Relaxed crystal structures

MnFe3N5 (P3m1), relaxed in r2SCAN:
{"group": "P3m1", "cell": {"a": 2.943, "c": 12.069}, "sites": [["N", "1c", "2/3", "1/3", 0], ["Fe", "1b", "1/3", "2/3", 0.043], ["N", "1b", "1/3", "2/3", 0.1907], ["Mn", "1a", 0, 0, 0.2741], ["N", "1c", "2/3", "1/3", 0.3588], ["Fe", "1c", "2/3", "1/3", 0.5071], ["N", "1b", "1/3", "2/3", 0.5514], ["Fe", "1b", "1/3", "2/3", 0.7038], ["N", "1a", 0, 0, 0.7481]]}

MnFe3O2N3 (P3m1), relaxed in r2SCAN:
{"group": "P3m1", "cell": {"a": 3.079, "c": 12.286}, "sites": [["O", "1c", "2/3", "1/3", 0], ["Fe", "1b", "1/3", "2/3", 0.0498], ["N", "1b", "1/3", "2/3", 0.2014], ["Mn", "1a", 0, 0, 0.2801], ["N", "1c", "2/3", "1/3", 0.3602], ["Fe", "1c", "2/3", "1/3", 0.5106], ["N", "1b", "1/3", "2/3", 0.569], ["Fe", "1b", "1/3", "2/3", 0.7232], ["O", "1a", 0, 0, 0.7713]]}

Mn2Fe5O2N6 (R3m), relaxed in r2SCAN:
{"group": "R3m", "cell": {"a": 3.069, "c": 58.607}, "sites": [["O", "3a", 0, 0, 0.6667], ["Fe", "3a", 0, 0, 0.0103], ["N", "3a", 0, 0, 0.0426], ["Fe", "3a", 0, 0, 0.3882], ["N", "3a", 0, 0, 0.4205], ["Mn", "3a", 0, 0, 0.7695], ["N", "3a", 0, 0, 0.1235], ["Mn", "3a", 0, 0, 0.4774], ["N", "3a", 0, 0, 0.8264], ["Fe", "3a", 0, 0, 0.8589], ["N", "3a", 0, 0, 0.2041], ["Fe", "3a", 0, 0, 0.2365], ["N", "3a", 0, 0, 0.5821], ["Fe", "3a", 0, 0, 0.6145], ["O", "3a", 0, 0, 0.9581]]}

MnFe4NSe4 (P2/c), relaxed in r2SCAN:
{"group": "P2/c", "cell": {"a": 8.466, "b": 6.004, "c": 12.111, "beta": 134.02}, "sites": [["Mn", "2e", 0, 0.0255, 0.25], ["Fe", "4g", 0.2231, 0.0002, 0.0584], ["Fe", "4g", 0.4138, 0.0035, 0.8521], ["N", "2f", 0.5, 0.0896, 0.25], ["Se", "4g", 0.0822, 0.2442, 0.6386], ["Se", "4g", 0.3053, 0.2674, 0.4426]]}

MnFe4PSe4 (P2/c), relaxed in r2SCAN:
{"group": "P2/c", "cell": {"a": 8.557, "b": 5.819, "c": 12.283, "beta": 133.8}, "sites": [["Mn", "2e", 0, 0.0247, 0.25], ["Fe", "4g", 0.2065, 0.0055, 0.1457], ["Fe", "4g", 0.3923, 0.0053, 0.0537], ["P", "2f", 0.5, 0.2259, 0.25], ["Se", "4g", 0.0894, 0.2668, 0.4461], ["Se", "4g", 0.3059, 0.2409, 0.8518]]}

Mn2Fe6N9H (R3m), relaxed in r2SCAN:
{"group": "R3m", "cell": {"a": 3.047, "c": 68.532}, "sites": [["N", "3a", 0, 0, 0], ["Mn", "3a", 0, 0, 0.6843], ["N", "3a", 0, 0, 0.3644], ["Fe", "3a", 0, 0, 0.3924], ["N", "3a", 0, 0, 0.0693], ["Fe", "3a", 0, 0, 0.0972], ["N", "3a", 0, 0, 0.7743], ["Fe", "3a", 0, 0, 0.8022], ["N", "3a", 0, 0, 0.4797], ["H", "3a", 0, 0, 0.4949], ["Mn", "3a", 0, 0, 0.3156], ["N", "3a", 0, 0, 0.6356], ["Fe", "3a", 0, 0, 0.6075], ["N", "3a", 0, 0, 0.9308], ["Fe", "3a", 0, 0, 0.9027], ["N", "3a", 0, 0, 0.226], ["Fe", "3a", 0, 0, 0.1978], ["N", "3a", 0, 0, 0.5229]]}

Mn2Fe6AuN9 (R-3m), relaxed in r2SCAN:
{"group": "R-3m", "cell": {"a": 3.058, "c": 71.965}, "sites": [["N", "3a", 0, 0, 0], ["Mn", "6c", 0, 0, 0.6835], ["N", "6c", 0, 0, 0.3628], ["Fe", "6c", 0, 0, 0.3895], ["N", "6c", 0, 0, 0.0657], ["Fe", "6c", 0, 0, 0.0924], ["N", "6c", 0, 0, 0.7686], ["Fe", "6c", 0, 0, 0.7956], ["N", "6c", 0, 0, 0.4713], ["Au", "3b", 0, 0, 0.5]]}

MnFe3AuN4 (R3m), relaxed in r2SCAN:
{"group": "R3m", "cell": {"a": 3.066, "c": 38.676}, "sites": [["N", "3a", 0, 0, 0.3333], ["Fe", "3a", 0, 0, 0.6823], ["N", "3a", 0, 0, 0.7324], ["Fe", "3a", 0, 0, 0.0832], ["N", "3a", 0, 0, 0.133], ["Fe", "3a", 0, 0, 0.4839], ["N", "3a", 0, 0, 0.534], ["Mn", "3a", 0, 0, 0.8875], ["Au", "3a", 0, 0, 0.2754]]}

MnFe3AuN4 (Cm), relaxed in r2SCAN:
{"group": "Cm", "cell": {"a": 5.321, "b": 3.062, "c": 12.942, "beta": 98.42}, "sites": [["Mn", "2a", 0, 0, 0], ["Fe", "2a", 0.1866, 0, 0.6093], ["Fe", "2a", 0.4007, 0, 0.1987], ["Fe", "2a", 0.7981, 0, 0.4022], ["Au", "2a", 0.6155, 0, 0.7769], ["N", "2a", 0.054, 0, 0.147], ["N", "2a", 0.4489, 0, 0.3493], ["N", "2a", 0.6475, 0, 0.9518], ["N", "2a", 0.8389, 0, 0.5522]]}

Mn2Fe5AuN7 (R3m), relaxed in r2SCAN:
{"group": "R3m", "cell": {"a": 3.101, "c": 61.324}, "sites": [["N", "3a", 0, 0, 0.3333], ["Mn", "3a", 0, 0, 0.676], ["N", "3a", 0, 0, 0.7065], ["Fe", "3a", 0, 0, 0.0505], ["N", "3a", 0, 0, 0.0819], ["Fe", "3a", 0, 0, 0.426], ["N", "3a", 0, 0, 0.4574], ["Fe", "3a", 0, 0, 0.8016], ["N", "3a", 0, 0, 0.8329], ["Fe", "3a", 0, 0, 0.1771], ["N", "3a", 0, 0, 0.2084], ["Fe", "3a", 0, 0, 0.5526], ["N", "3a", 0, 0, 0.584], ["Mn", "3a", 0, 0, 0.93], ["Au", "3a", 0, 0, 0.2972]]}

Mn2Fe5AuN7 (R3m), relaxed in r2SCAN:
{"group": "R3m", "cell": {"a": 2.95, "c": 59.082}, "sites": [["N", "3a", 0, 0, 0.6667], ["Fe", "3a", 0, 0, 0.3432], ["N", "3a", 0, 0, 0.3739], ["Fe", "3a", 0, 0, 0.0507], ["N", "3a", 0, 0, 0.0815], ["Fe", "3a", 0, 0, 0.7589], ["N", "3a", 0, 0, 0.7898], ["Fe", "3a", 0, 0, 0.4655], ["N", "3a", 0, 0, 0.4964], ["Mn", "3a", 0, 0, 0.1789], ["N", "3a", 0, 0, 0.8679], ["Mn", "3a", 0, 0, 0.554], ["N", "3a", 0, 0, 0.2395], ["Fe", "3a", 0, 0, 0.9259], ["Au", "3a", 0, 0, 0.6282]]}

Mn3Fe10Au3N14 (R-3m), relaxed in r2SCAN:
{"group": "R-3m", "cell": {"a": 3.028, "c": 123.303}, "sites": [["Mn", "3a", 0, 0, 0], ["N", "6c", 0, 0, 0.6758], ["Fe", "6c", 0, 0, 0.3526], ["N", "6c", 0, 0, 0.0289], ["Mn", "6c", 0, 0, 0.7052], ["N", "6c", 0, 0, 0.3794], ["Fe", "6c", 0, 0, 0.395], ["N", "6c", 0, 0, 0.0674], ["Fe", "6c", 0, 0, 0.0831], ["N", "6c", 0, 0, 0.7555], ["Fe", "6c", 0, 0, 0.7711], ["N", "6c", 0, 0, 0.4435], ["Fe", "6c", 0, 0, 0.4592], ["N", "6c", 0, 0, 0.1311], ["Au", "6c", 0, 0, 0.1486], ["Au", "3b", 0, 0, 0.5]]}
